Relaxed point defects in CdMg2TeSe2 (Imm2)

Each is one defect in a periodic cell, named by the atoms that it adds and removes. Nearby atoms may have rearranged, and its site needn't be the most stable one. Unless it was free, the lattice is the bulk crystal's, which may come from another functional.

Mg in place of one Te atom (Cd8Mg17Se16Te7, charge +2), relaxed in r2SCAN+rVV10:
48
Lattice="8.709 0 -6.0904 -8.709 0 -6.0904 0 13.0637 0" pbc="T T T"
Mg -0.005 4.204 -12.019
Mg -0.002 8.87 -12.014
Se -2.181 4.269 -10.628
Se 2.181 4.294 -10.639
Se -2.175 8.78 -10.62
Se 2.185 8.763 -10.635
Te -2.208 13.058 -10.475
Cd -2.193 6.521 -9.22
Cd 2.203 6.525 -9.167
Mg 0.198 13.06 -9.103
Mg -2.316 2.363 -8.972
Mg -2.314 10.689 -8.972
Mg 2.234 2.496 -8.921
Mg 2.243 10.525 -8.884
Se -0.01 2.133 -7.594
Se 4.35 2.253 -7.562
Se -0.01 10.93 -7.592
Se -4.418 2.312 -7.496
Te -0.007 6.531 -7.47
Te 4.393 6.537 -7.464
Se -4.418 10.752 -7.499
Se 4.362 10.815 -7.548
Te -4.328 6.533 -7.433
Cd -4.191 -0.001 -6.367
Cd 4.247 0.008 -6.19
Mg 4.345 4.242 -5.899
Mg 0.015 4.258 -5.881
Mg 0.017 8.803 -5.878
Mg 4.352 8.825 -5.889
Cd -0.061 0.005 -5.79
Mg -4.295 4.27 -5.831
Mg -4.293 8.797 -5.83
Cd -8.023 0.022 -5.743
Se -2.117 4.231 -4.469
Se 2.176 4.263 -4.517
Se -2.114 8.849 -4.466
Se 2.176 8.802 -4.516
Te -2.379 0.003 -4.291
Te 2.227 -0.001 -4.29
Cd -2.115 6.54 -3.106
Cd 2.189 6.531 -3.092
Mg 2.108 2.371 -2.804
Mg 2.104 10.693 -2.8
Mg -2.098 2.327 -2.745
Mg -2.088 10.751 -2.736
Se 0.045 2.121 -1.319
Te 0.027 6.539 -1.337
Se 0.05 10.96 -1.304

Mg in place of one Te atom (Cd8Mg17Se16Te7, charge +4), relaxed in r2SCAN+rVV10:
48
Lattice="8.709 0 -6.0904 -8.709 0 -6.0904 0 13.0637 0" pbc="T T T"
Mg 0.06 8.807 -11.954
Se -2.082 8.625 -10.586
Se -1.921 4.142 -10.452
Te -1.893 0.084 -10.361
Se 2.03 4.053 -10.448
Mg 0.077 2.279 -10.169
Cd 2.2 6.587 -9.256
Cd -2.115 6.493 -9.012
Mg -2.045 10.607 -8.994
Mg -2.422 2.4 -8.578
Mg 2.336 10.289 -8.578
Mg 2.264 3.687 -7.784
Se -4.259 10.636 -7.646
Se 0.079 10.742 -7.558
Se 0.013 2.193 -7.54
Se 4.352 2.178 -7.521
Te -4.419 6.287 -7.47
Se 4.537 10.769 -7.459
Se -4.587 2.085 -7.374
Te 4.35 6.31 -7.421
Te 0.126 6.395 -7.388
Cd -3.924 12.828 -6.353
Cd 0.108 12.932 -6.065
Mg -8.646 4.575 -6.049
Mg -4.281 8.66 -6.002
Cd 4.454 13.047 -6.043
Mg 4.48 8.712 -5.896
Mg 0.05 8.773 -5.873
Mg 4.664 4.014 -5.779
Mg -4.473 4.072 -5.769
Mg -0.157 4.152 -5.765
Se 2.239 4.111 -4.721
Se -2.163 8.694 -4.595
Se 2.274 8.737 -4.607
Se -2.286 4.227 -4.469
Se -6.429 8.802 -4.541
Te -2.128 13.033 -4.316
Te 2.272 12.986 -4.347
Cd 2.291 6.431 -3.338
Cd -2.216 6.516 -3.11
Mg 2.113 2.258 -2.915
Mg -2.133 10.595 -2.929
Mg 2.258 10.631 -2.909
Mg -2.213 2.34 -2.799
Te 0.104 6.683 -1.573
Se 0.063 10.691 -1.522
Se 0.01 2.357 -1.359
Cd -0.387 12.98 -0.547

Mg in place of one Te atom (Cd8Mg17Se16Te7, charge -2), relaxed in r2SCAN+rVV10:
48
Lattice="8.709 0 -6.0904 -8.709 0 -6.0904 0 13.0637 0" pbc="T T T"
Mg 0.056 8.88 -11.969
Mg -0.019 4.105 -11.946
Te -1.891 0.067 -10.502
Se 2.133 4.144 -10.516
Se -2.161 4.263 -10.5
Se 2.209 8.748 -10.524
Se -2.091 8.797 -10.511
Mg 0.946 0.094 -10
Cd 2.169 6.452 -9.225
Cd -2.154 6.535 -9.09
Mg -2.129 10.84 -8.908
Mg 2.496 10.839 -8.949
Mg -2.279 2.29 -8.796
Mg 2.122 2.247 -8.713
Se -4.308 10.778 -7.587
Se 0.13 10.905 -7.585
Se -4.439 2.164 -7.482
Se 4.372 2.271 -7.432
Te -4.368 6.523 -7.379
Te 0.038 6.56 -7.364
Te 4.347 6.566 -7.396
Se 4.506 10.797 -7.368
Se -0.125 2.367 -7.333
Cd -7.631 0.182 -6.718
Cd -0.176 0.039 -5.992
Cd 4.438 0.013 -5.974
Mg -4.448 4.131 -5.928
Mg -4.361 8.9 -5.894
Mg 0.016 8.933 -5.918
Mg 4.415 4.267 -5.844
Mg 4.431 8.824 -5.773
Mg -0.099 4.306 -5.726
Cd -5.446 12.174 -5.275
Se -2.322 4.338 -4.454
Se 2.197 4.362 -4.528
Se -2.165 8.818 -4.518
Se 2.185 8.797 -4.51
Te -2.557 13.031 -4.509
Te 2.135 0.03 -4.346
Cd -2.165 6.59 -3.039
Cd 2.166 6.572 -3.036
Mg -2.295 2.244 -2.944
Mg -2.162 10.823 -2.876
Mg 2.226 2.431 -2.849
Mg 2.218 10.726 -2.811
Se -0.085 2.427 -1.685
Se -0.005 10.728 -1.534
Te 0 6.506 -1.26

Mg in place of one Te atom (Cd8Mg17Se16Te7, charge -4), relaxed in r2SCAN+rVV10:
48
Lattice="8.709 0 -6.0904 -8.709 0 -6.0904 0 13.0637 0" pbc="T T T"
Mg 0.039 4.049 -12.001
Mg 0.05 8.915 -12.008
Te -1.977 0 -10.574
Se 2.16 4.366 -10.572
Se -2.102 8.786 -10.561
Se 2.226 8.931 -10.619
Se -2.086 4.293 -10.531
Mg 0.613 0.17 -9.517
Cd 2.192 6.665 -9.267
Cd -2.121 6.552 -9.09
Mg 2.346 11.024 -9.074
Mg 2.439 2.345 -8.993
Mg -2.202 2.266 -8.915
Mg -2.182 10.798 -8.908
Se -4.33 2.209 -7.59
Se -4.319 10.836 -7.584
Se 0.039 2.206 -7.532
Se 0.016 10.742 -7.521
Se 4.421 10.751 -7.495
Se 4.48 2.351 -7.41
Te -4.341 6.495 -7.379
Te 0.071 6.506 -7.352
Te 4.336 6.535 -7.364
Cd -7.667 12.904 -6.327
Cd 4.389 13.055 -6.085
Mg -4.346 8.932 -5.978
Mg -4.412 4.053 -5.91
Cd -0.241 12.964 -5.912
Mg -0.024 4.141 -5.848
Mg 4.422 4.257 -5.765
Mg 4.416 8.847 -5.829
Mg -0.026 8.853 -5.833
Cd -5.623 0.28 -4.59
Te -2.677 13.04 -4.553
Se -2.226 4.253 -4.506
Se 2.181 4.259 -4.484
Se -2.223 8.743 -4.492
Se 2.203 8.756 -4.497
Te 2.15 13.037 -4.426
Cd -2.189 6.494 -3.041
Cd 2.19 6.513 -3.046
Mg -2.215 10.838 -2.952
Mg -2.204 2.182 -2.933
Mg 2.224 2.265 -2.809
Mg 2.256 10.736 -2.83
Se -0.036 2.245 -1.593
Se -0.031 10.685 -1.64
Te 0.008 6.491 -1.281

Mg in place of one Te atom (Cd8Mg17Se16Te7, charge +3, atomic moments summing to 0.4 μB), relaxed in r2SCAN+rVV10:
48
Lattice="8.709 0 -6.0904 -8.709 0 -6.0904 0 13.0637 0" pbc="T T T"
Mg 0.033 8.865 -11.982
Se -2.103 8.617 -10.589
Se -1.885 4.085 -10.485
Se 2.062 4.088 -10.47
Te -2.036 0.024 -10.377
Mg 0.358 2.023 -10.168
Cd 2.184 6.586 -9.27
Cd -2.106 6.418 -9.087
Mg -2.118 10.618 -9.002
Mg -2.367 2.286 -8.686
Mg 2.286 10.329 -8.618
Mg 2.275 3.696 -7.819
Se 0.047 2.173 -7.557
Se -4.322 10.638 -7.629
Se 0.029 10.723 -7.57
Se -4.564 2.165 -7.456
Se 4.337 2.182 -7.525
Te -4.386 6.345 -7.482
Se 4.483 10.759 -7.475
Te 4.344 6.317 -7.425
Te 0.101 6.386 -7.396
Cd -4.081 12.888 -6.399
Cd -8.447 0.009 -6.15
Mg -8.641 4.452 -6.1
Cd 0.048 12.916 -6.068
Cd 4.414 13.034 -6.053
Mg -4.269 8.694 -5.958
Mg 4.45 8.719 -5.889
Mg 0.018 8.764 -5.874
Mg 4.68 4.011 -5.779
Mg -4.453 4.114 -5.806
Mg -0.155 4.129 -5.778
Se 2.244 4.139 -4.731
Se 2.237 8.743 -4.593
Se -2.283 4.234 -4.471
Se -2.157 8.744 -4.522
Se -6.453 8.804 -4.548
Te -2.23 13.037 -4.39
Te 2.217 12.972 -4.356
Cd 2.264 6.439 -3.304
Cd -2.194 6.515 -3.092
Mg 2.086 2.269 -2.944
Mg 2.178 10.63 -2.868
Mg -2.113 10.694 -2.86
Mg -2.228 2.298 -2.822
Se -0.02 2.335 -1.468
Te 0.097 6.673 -1.516
Se 0.053 10.845 -1.421

Mg in place of one Te atom (Cd8Mg17Se16Te7, charge +1, atomic moments summing to 0.4 μB), relaxed in r2SCAN+rVV10:
48
Lattice="8.709 0 -6.0904 -8.709 0 -6.0904 0 13.0637 0" pbc="T T T"
Mg -0.001 4.178 -12.013
Mg 0.006 8.885 -12.011
Se 2.19 4.241 -10.607
Se -2.169 4.264 -10.603
Se -2.163 8.788 -10.602
Se 2.2 8.822 -10.61
Te -2.006 13.062 -10.588
Cd -2.207 6.525 -9.201
Cd 2.206 6.532 -9.195
Mg 0.297 0.008 -9.081
Mg -2.301 2.3 -8.979
Mg -2.287 10.757 -8.986
Mg 2.257 2.441 -8.852
Mg 2.271 10.617 -8.851
Se -0.029 2.166 -7.559
Se -0.015 10.907 -7.568
Se -4.374 2.253 -7.521
Se 4.394 2.254 -7.521
Te 0.001 6.535 -7.47
Te 4.381 6.535 -7.456
Se -4.362 10.806 -7.531
Se 4.402 10.818 -7.515
Te -4.341 6.527 -7.409
Cd 4.275 0.007 -6.135
Cd -4.898 13.055 -6.067
Cd -7.69 0.004 -5.946
Mg -4.307 4.201 -5.881
Mg 4.363 4.245 -5.88
Mg -0.011 4.259 -5.87
Mg -0.003 8.813 -5.874
Mg 4.368 8.824 -5.879
Mg -4.298 8.857 -5.89
Cd -0.139 0.004 -5.793
Se -2.144 4.234 -4.461
Se 2.171 4.274 -4.526
Se -2.138 8.839 -4.464
Se 2.176 8.791 -4.526
Te -2.514 0.001 -4.396
Te 2.194 0 -4.303
Cd -2.121 6.537 -3.097
Cd 2.188 6.532 -3.082
Mg -2.098 2.255 -2.795
Mg 2.158 2.384 -2.789
Mg 2.164 10.679 -2.789
Mg -2.09 10.812 -2.791
Se 0.039 2.152 -1.371
Se 0.047 10.91 -1.368
Te 0.026 6.533 -1.317

Mg in place of one Te atom (Cd8Mg17Se16Te7, charge -1, atomic moments summing to 0.3 μB), relaxed in r2SCAN+rVV10:
48
Lattice="8.709 0 -6.0904 -8.709 0 -6.0904 0 13.0637 0" pbc="T T T"
Mg -0.032 4.211 -12.022
Mg 0.025 8.96 -11.966
Se -2.168 4.244 -10.558
Se 2.151 4.165 -10.619
Se 2.205 8.636 -10.565
Te -1.983 0.032 -10.495
Se -2.111 8.82 -10.467
Mg 0.726 12.86 -9.611
Cd 2.189 6.389 -9.178
Cd -2.159 6.506 -9.143
Mg 2.173 2.275 -8.896
Mg 2.586 10.574 -8.922
Mg -2.324 2.284 -8.848
Mg -2.293 10.844 -8.848
Se 0.122 10.947 -7.679
Se -4.439 2.131 -7.475
Se 4.362 2.239 -7.53
Se -0.064 2.255 -7.508
Te -4.362 6.538 -7.426
Te 0.027 6.543 -7.397
Te 4.397 6.548 -7.439
Se 4.581 10.726 -7.36
Se -4.416 10.91 -7.413
Cd -7.746 0.482 -6.262
Cd 4.384 13.047 -6.087
Cd -0.177 0.038 -5.957
Mg -4.394 4.146 -5.988
Mg 0.039 8.923 -5.95
Mg 4.406 4.235 -5.909
Mg -4.346 8.884 -5.9
Mg -0.038 4.225 -5.842
Mg 4.435 8.775 -5.75
Cd -5.504 12.3 -4.979
Se 2.207 4.352 -4.567
Se -2.247 4.305 -4.53
Se 2.178 8.844 -4.502
Se -2.122 8.866 -4.531
Te -2.55 13.022 -4.484
Te 2.155 0.026 -4.39
Cd -2.136 6.58 -3.135
Cd 2.155 6.574 -3.074
Mg -2.244 2.249 -2.963
Mg 2.26 2.42 -2.885
Mg -2.043 10.84 -2.82
Mg 2.194 10.77 -2.768
Se -0.037 2.463 -1.696
Se 0.06 10.946 -1.379
Te -0.015 6.604 -1.303

Mg in place of one Te atom (Cd8Mg17Se16Te7, charge -3, atomic moments summing to 0.4 μB), relaxed in r2SCAN+rVV10:
48
Lattice="8.709 0 -6.0904 -8.709 0 -6.0904 0 13.0637 0" pbc="T T T"
Mg 0.038 4.078 -12.006
Mg 0.046 8.916 -12.016
Se 2.174 4.375 -10.579
Se -2.096 8.783 -10.551
Se 2.22 8.906 -10.614
Te -1.97 13.052 -10.564
Se -2.088 4.284 -10.524
Mg 0.623 0.111 -9.478
Cd 2.186 6.655 -9.256
Cd -2.119 6.543 -9.098
Mg 2.453 2.381 -8.977
Mg 2.391 10.969 -9.046
Mg -2.244 2.256 -8.914
Mg -2.218 10.789 -8.898
Se -4.352 2.173 -7.556
Se 0.04 2.164 -7.572
Se -4.342 10.859 -7.56
Se 0.015 10.804 -7.536
Se 4.489 2.351 -7.388
Te -4.35 6.493 -7.408
Te 0.07 6.517 -7.364
Te 4.353 6.53 -7.402
Se 4.448 10.753 -7.45
Cd -7.692 12.912 -6.323
Cd 4.374 0.005 -6.1
Mg -4.355 8.918 -5.991
Mg -4.4 4.072 -5.932
Mg -0.011 4.138 -5.888
Mg -0.023 8.873 -5.856
Cd -0.258 12.987 -5.905
Mg 4.427 4.278 -5.765
Mg 4.43 8.813 -5.825
Cd -5.655 0.286 -4.545
Se -2.205 4.245 -4.53
Se 2.177 4.254 -4.502
Se -2.22 8.758 -4.512
Se 2.202 8.75 -4.521
Te -2.68 13.054 -4.506
Te 2.142 13.044 -4.421
Cd -2.168 6.498 -3.078
Cd 2.17 6.511 -3.062
Mg -2.19 2.212 -2.909
Mg -2.21 10.822 -2.932
Mg 2.224 2.286 -2.807
Mg 2.263 10.715 -2.845
Se -0.025 2.245 -1.574
Se -0.015 10.701 -1.64
Te -0.001 6.5 -1.292

Cd in place of one Se atom (Cd9Mg16Se15Te8, charge +4), relaxed in r2SCAN+rVV10:
48
Lattice="8.709 0 -6.0904 -8.709 0 -6.0904 0 13.0637 0" pbc="T T T"
Mg -0.136 9.027 -11.844
Se -2.313 4.143 -10.453
Se -2.233 8.804 -10.471
Se 2.176 8.778 -10.509
Te -2.143 12.896 -10.457
Te 2.194 13.06 -10.523
Cd -1.918 6.486 -9.434
Mg -2.142 2.065 -8.936
Mg -2.18 10.72 -8.772
Mg 2.177 10.897 -8.823
Mg 2.189 1.781 -8.508
Cd 2.174 7.088 -8.451
Se -4.332 2.127 -7.573
Se -0.041 2.212 -7.472
Se 4.418 2.205 -7.466
Se 0.027 10.739 -7.498
Se 4.325 10.738 -7.493
Se -4.403 10.754 -7.528
Te 4.514 6.445 -7.288
Te -0.169 6.457 -7.283
Te -4.179 6.554 -7.343
Mg -3.641 4.075 -6.256
Mg 7.971 4.09 -6.276
Cd -4.306 12.981 -6.122
Cd 0 12.983 -6.056
Cd 8.684 12.991 -6.104
Cd -6.534 6.616 -5.964
Cd 4.382 12.979 -6.046
Mg 0.1 4.098 -5.781
Mg 4.245 4.092 -5.777
Mg -0.002 8.862 -5.799
Mg 4.352 8.853 -5.803
Mg -4.22 9.017 -5.753
Se 2.176 8.731 -4.459
Se -2.048 4.136 -4.36
Se -2.126 8.804 -4.376
Te -2.189 12.887 -4.38
Te 2.185 13.033 -4.363
Se 2.171 4.243 -4.348
Cd -2.437 6.483 -3.342
Cd 2.181 6.521 -3.11
Mg -2.197 2.051 -2.85
Mg 2.177 2.225 -2.796
Mg 2.171 10.729 -2.849
Mg -2.18 10.723 -2.68
Se -0.016 2.131 -1.475
Se 0.041 10.768 -1.434
Te -0.174 6.571 -1.26

Cd in place of one Se atom (Cd9Mg16Se15Te8, charge -2), relaxed in r2SCAN+rVV10:
48
Lattice="8.709 0 -6.0904 -8.709 0 -6.0904 0 13.0637 0" pbc="T T T"
Mg -0.055 8.826 -11.903
Te 2.249 0.053 -10.461
Se -2.206 4.302 -10.529
Se -2.243 8.68 -10.49
Se 2.072 8.742 -10.486
Te -2.099 12.936 -10.455
Cd 1.846 6.032 -9.423
Mg 2.636 2.696 -9.245
Mg -1.882 2.255 -9.016
Cd -2.277 6.455 -8.929
Mg -2.174 10.668 -8.865
Mg 2.175 10.758 -8.943
Se -4.076 1.993 -7.745
Se 0.322 2.351 -7.682
Se -4.42 10.637 -7.587
Te 4.137 6.466 -7.458
Se 0.019 10.844 -7.494
Se 4.348 10.807 -7.495
Se 4.394 2.22 -7.396
Te -0.029 6.549 -7.292
Te -4.491 6.285 -7.166
Cd 0.194 0.123 -6.151
Mg 8.409 4.277 -6.174
Cd -4.37 12.905 -6.214
Cd -8.641 12.992 -6.113
Mg -4.53 8.748 -5.851
Mg 4.346 8.76 -5.911
Cd 4.283 13.019 -5.949
Mg 0.216 4.174 -5.845
Mg 4.319 4.224 -5.775
Mg -0.038 8.879 -5.831
Mg -3.967 3.47 -5.674
Cd -6.457 4.328 -5.399
Se 2.173 8.814 -4.493
Se -2.296 8.864 -4.547
Te -2.148 13.036 -4.51
Se -1.907 4.232 -4.421
Se 2.237 4.253 -4.253
Te 2.16 0.19 -4.201
Cd -2.443 6.562 -3.178
Cd 2.142 6.601 -2.987
Mg -2.296 2.224 -2.875
Mg 2.127 10.824 -2.911
Mg -2.212 10.788 -2.844
Mg 2.207 3.024 -1.887
Se -0.211 2.094 -1.49
Te -0.233 6.686 -1.486
Se -0.026 10.748 -1.459

Cd in place of one Se atom (Cd9Mg16Se15Te8, charge -4), loosely relaxed in r2SCAN+rVV10:
48
Lattice="8.709 0 -6.0904 -8.709 0 -6.0904 0 13.0637 0" pbc="T T T"
Mg 0.093 8.896 -11.939
Se -2.106 8.843 -10.577
Se 2.182 8.64 -10.522
Te 2.189 12.832 -10.475
Te -2.031 13.002 -10.461
Cd 2.313 5.619 -10.124
Mg -1.733 2.366 -9.116
Cd -1.972 6.577 -9.114
Mg 2.109 2.34 -8.878
Mg 2.187 10.571 -8.896
Mg -2.109 10.745 -8.849
Se -3.933 2.262 -7.819
Te 0.253 6.484 -7.491
Te 4.16 6.507 -7.454
Te -4.218 6.637 -7.467
Se -4.342 10.831 -7.546
Se 0.037 10.796 -7.398
Se 4.329 10.806 -7.393
Se 0.071 2.185 -7.29
Se 4.212 2.212 -7.344
Cd -4.439 0.202 -6.26
Mg 8.515 4.099 -5.981
Mg -4.23 4.181 -5.991
Cd 4.302 0.008 -5.858
Mg -0.013 8.706 -5.87
Mg 0.073 4.29 -5.787
Mg 4.227 4.281 -5.791
Mg 4.388 8.731 -5.849
Mg -4.42 8.903 -5.837
Cd 0.034 13.024 -5.815
Cd -6.56 3.2 -5.244
Se -2.119 4.381 -4.504
Se 6.425 4.384 -4.512
Se -2.209 8.823 -4.478
Se 2.181 8.823 -4.464
Te -2.362 12.976 -4.376
Se 2.153 4.285 -4.263
Te 2.179 0.195 -4.058
Mg -2.653 2.348 -3.041
Cd -2.3 6.565 -2.978
Cd 2.19 6.592 -2.958
Mg -2.235 10.727 -2.759
Mg 2.182 10.798 -2.837
Mg 2.16 2.846 -2.005
Se -0.455 2.22 -1.728
Se -0.004 10.824 -1.458
Te -0.071 6.585 -1.315
Cd 0.075 0.179 -0.134

Cd in place of one Se atom (Cd9Mg16Se15Te8, charge -1, atomic moments summing to 0.3 μB), relaxed in r2SCAN+rVV10:
48
Lattice="8.709 0 -6.0904 -8.709 0 -6.0904 0 13.0637 0" pbc="T T T"
Mg 0.02 8.804 -11.867
Se -2.239 4.277 -10.509
Se -2.202 8.741 -10.522
Te -2.144 12.93 -10.514
Te 2.205 0.159 -10.437
Se 2.135 8.657 -10.429
Cd 2.062 5.899 -9.287
Mg -1.923 2.196 -9.052
Mg 2.319 2.738 -9.053
Cd -2.165 6.521 -9.027
Mg 2.174 10.768 -8.961
Mg -2.183 10.7 -8.853
Se -4.078 1.972 -7.737
Se 0.17 2.327 -7.57
Se 4.319 2.286 -7.477
Se -4.404 10.666 -7.528
Se 4.329 10.841 -7.504
Se 0.024 10.852 -7.507
Te 4.236 6.504 -7.392
Te -4.398 6.405 -7.287
Te 0.026 6.535 -7.319
Mg 8.28 4.136 -6.198
Cd 0.158 0.069 -6.083
Mg -3.886 3.852 -6.08
Cd -4.376 12.932 -6.14
Cd -8.655 12.959 -6.119
Cd 4.241 0.019 -6.014
Mg 4.349 8.832 -5.885
Mg -0.008 8.878 -5.851
Mg 0.122 4.206 -5.798
Mg 4.299 4.228 -5.778
Mg -4.466 8.772 -5.791
Cd -6.504 4.238 -5.47
Se -2.227 8.824 -4.497
Se 2.18 8.83 -4.477
Te -2.162 12.975 -4.459
Se -2.035 4.249 -4.415
Se 2.201 4.247 -4.284
Te 2.17 0.207 -4.182
Cd -2.329 6.573 -3.078
Cd 2.165 6.589 -3.039
Mg -2.347 2.196 -2.925
Mg 2.162 10.828 -2.878
Mg -2.189 10.746 -2.787
Mg 2.191 2.819 -2.072
Se -0.24 2.05 -1.544
Te -0.107 6.589 -1.378
Se 0.016 10.707 -1.431

Cd in place of one Te atom (Cd9Mg16Se16Te7, charge +4), relaxed in r2SCAN+rVV10:
48
Lattice="8.709 0 -6.0904 -8.709 0 -6.0904 0 13.0637 0" pbc="T T T"
Mg 0.018 4.272 -12.005
Mg 0.004 8.788 -12.008
Se 2.18 8.885 -10.651
Se -2.085 4.352 -10.585
Se -2.102 8.726 -10.591
Te -2.179 0.004 -10.48
Cd 2.258 6.531 -9.449
Cd -2.157 6.542 -9.085
Mg -2.196 2.497 -8.932
Mg -2.229 10.577 -8.933
Cd 0.017 13.059 -8.837
Mg 2.262 3.153 -8.394
Mg 2.218 9.892 -8.384
Se -4.328 2.312 -7.544
Se 4.446 2.314 -7.485
Te 0.145 6.54 -7.532
Te 4.291 6.525 -7.491
Se 4.409 10.747 -7.498
Se -4.353 10.762 -7.534
Se 0.039 2.214 -7.444
Te -4.368 6.535 -7.449
Se 0.003 10.846 -7.436
Cd -3.979 0.005 -6.469
Cd 4.079 13.062 -6.379
Mg -4.313 4.268 -5.885
Mg -4.33 8.8 -5.882
Mg 4.472 4.296 -5.818
Mg 0.004 4.418 -5.758
Mg 4.458 8.765 -5.831
Mg -0.012 8.652 -5.745
Cd -0.011 -0.001 -5.586
Se -6.512 4.178 -4.561
Se 2.234 4.262 -4.57
Se 2.225 8.803 -4.571
Se -2.172 4.334 -4.524
Se -2.191 8.729 -4.518
Te 2.354 0 -4.251
Te -2.4 0.005 -4.225
Cd 2.233 6.532 -3.169
Cd -2.165 6.529 -3.008
Mg -2.147 2.45 -2.867
Mg 2.22 2.4 -2.85
Mg -2.179 10.62 -2.87
Mg 2.201 10.665 -2.85
Se 0.032 2.31 -1.492
Se 0.007 10.745 -1.502
Te 0.081 6.529 -1.402
Cd -0.416 13.059 -0.506

Cd in place of one Te atom (Cd9Mg16Se16Te7, charge -2), relaxed in r2SCAN+rVV10:
48
Lattice="8.709 0 -6.0904 -8.709 0 -6.0904 0 13.0637 0" pbc="T T T"
Mg 0.045 8.858 -11.973
Mg -0.042 4.047 -11.921
Te -1.775 0.083 -10.55
Se 2.106 4.212 -10.482
Se -2.177 4.256 -10.47
Se -2.106 8.795 -10.529
Se 2.211 8.853 -10.545
Cd 1.613 0.413 -10.124
Cd 2.139 6.558 -9.236
Cd -2.175 6.545 -9.083
Mg -2.042 10.876 -8.965
Mg 2.45 10.996 -9
Mg -2.288 2.243 -8.804
Mg 2.034 2.471 -8.528
Se -4.278 10.653 -7.69
Se 0.137 10.88 -7.559
Se -4.446 2.082 -7.443
Se 4.351 2.291 -7.397
Te -4.396 6.456 -7.376
Te 0.012 6.552 -7.355
Te 4.303 6.575 -7.375
Se 4.461 10.835 -7.389
Se -0.195 2.371 -7.262
Cd -7.905 0.052 -6.631
Cd -0.148 13.061 -5.992
Cd 4.539 0.027 -5.915
Mg -4.472 4.073 -5.898
Mg -4.356 8.824 -5.915
Mg -0.002 8.924 -5.914
Mg 4.403 4.276 -5.806
Mg 4.41 8.858 -5.795
Mg -0.122 4.319 -5.672
Cd -5.292 12.13 -5.603
Se 2.179 4.312 -4.484
Se -2.187 8.795 -4.511
Se 2.169 8.759 -4.517
Te -2.533 13.023 -4.51
Te 2.17 0.011 -4.365
Se -2.356 4.348 -4.426
Cd 2.136 6.549 -3.031
Cd -2.202 6.59 -2.992
Mg -2.337 2.249 -2.933
Mg 2.204 10.714 -2.866
Mg -2.214 10.808 -2.884
Mg 2.203 2.353 -2.803
Se -0.121 2.382 -1.677
Se -0.023 10.677 -1.581
Te -0.017 6.47 -1.24

Cd in place of one Te atom (Cd9Mg16Se16Te7, charge -4), relaxed in r2SCAN+rVV10:
48
Lattice="8.709 0 -6.0904 -8.709 0 -6.0904 0 13.0637 0" pbc="T T T"
Mg -0.019 4.136 -11.984
Mg 0.019 8.969 -11.917
Te -1.68 13.058 -10.564
Se 2.099 4.202 -10.549
Se -2.142 4.26 -10.524
Se -2.131 8.789 -10.489
Se 2.19 8.978 -10.527
Cd 1.352 12.819 -10.145
Cd 2.149 6.578 -9.355
Cd -2.183 6.516 -9.054
Mg 2.287 2.086 -9.015
Mg -2.047 2.202 -8.932
Mg -2.164 10.848 -8.891
Mg 2.175 10.785 -8.674
Se -4.291 2.377 -7.686
Se -4.326 10.898 -7.562
Se 0.069 2.213 -7.445
Se 4.362 2.228 -7.428
Se 4.387 10.795 -7.369
Te 0.04 6.492 -7.349
Te 4.27 6.505 -7.342
Te -4.403 6.571 -7.329
Se -0.074 10.678 -7.339
Cd -7.67 13.044 -6.783
Cd -0.161 13.008 -5.951
Mg -4.448 4.151 -5.877
Mg -4.4 9.01 -5.921
Cd 4.551 0.018 -5.797
Mg -0.047 4.16 -5.825
Mg 4.384 4.184 -5.813
Mg 4.415 8.806 -5.79
Mg -0.082 8.753 -5.719
Cd -5.257 0.872 -5.417
Se -2.266 4.257 -4.494
Se 2.167 4.3 -4.488
Se 2.186 8.752 -4.467
Te -2.546 13.015 -4.512
Se -2.303 8.718 -4.437
Te 2.125 13.04 -4.322
Cd -2.242 6.469 -2.979
Cd 2.148 6.519 -3.012
Mg -2.314 2.204 -2.918
Mg -2.304 10.784 -2.893
Mg 2.182 2.337 -2.83
Mg 2.227 10.703 -2.782
Se -0.103 2.391 -1.643
Se -0.091 10.645 -1.639
Te -0.026 6.556 -1.24

Cd in place of one Te atom (Cd9Mg16Se16Te7, charge +3, atomic moments summing to 0.4 μB), relaxed in r2SCAN+rVV10:
48
Lattice="8.709 0 -6.0904 -8.709 0 -6.0904 0 13.0637 0" pbc="T T T"
Mg -0.006 4.268 -11.96
Mg -0.007 8.798 -11.96
Se 2.187 4.231 -10.617
Se -2.146 4.316 -10.578
Se -2.146 8.745 -10.577
Se 2.185 8.829 -10.616
Te -2.197 13.062 -10.397
Cd 0.528 -0.001 -9.321
Cd 2.219 6.529 -9.265
Cd -2.177 6.53 -9.109
Mg -2.223 2.445 -8.914
Mg -2.229 10.616 -8.915
Mg 2.24 2.795 -8.59
Mg 2.235 10.25 -8.579
Se -0.007 2.165 -7.506
Se -4.367 2.309 -7.518
Se 4.424 2.28 -7.478
Te 0.067 6.535 -7.47
Te 4.354 6.534 -7.466
Se -4.373 10.757 -7.518
Se 4.417 10.788 -7.474
Se -0.013 10.9 -7.508
Te -4.379 6.533 -7.431
Cd -3.996 0 -6.438
Cd 4.213 0.004 -6.193
Mg -4.319 4.268 -5.854
Mg -4.321 8.798 -5.852
Cd -0.043 0 -5.801
Mg 0.008 4.295 -5.843
Mg 4.402 4.283 -5.838
Mg 0.004 8.773 -5.84
Mg 4.401 8.784 -5.837
Se -2.152 4.299 -4.511
Se 2.194 4.268 -4.531
Se -2.155 8.77 -4.508
Se 2.193 8.798 -4.531
Te 2.237 0.002 -4.272
Te -2.346 0.002 -4.247
Cd -2.136 6.534 -3.054
Cd 2.191 6.533 -3.127
Mg -2.155 2.412 -2.837
Mg 2.183 2.379 -2.836
Mg -2.162 10.656 -2.832
Mg 2.178 10.687 -2.836
Se 0.018 2.297 -1.434
Se 0.013 10.77 -1.433
Te 0.049 6.533 -1.35
Cd -0.311 0.002 -0.322
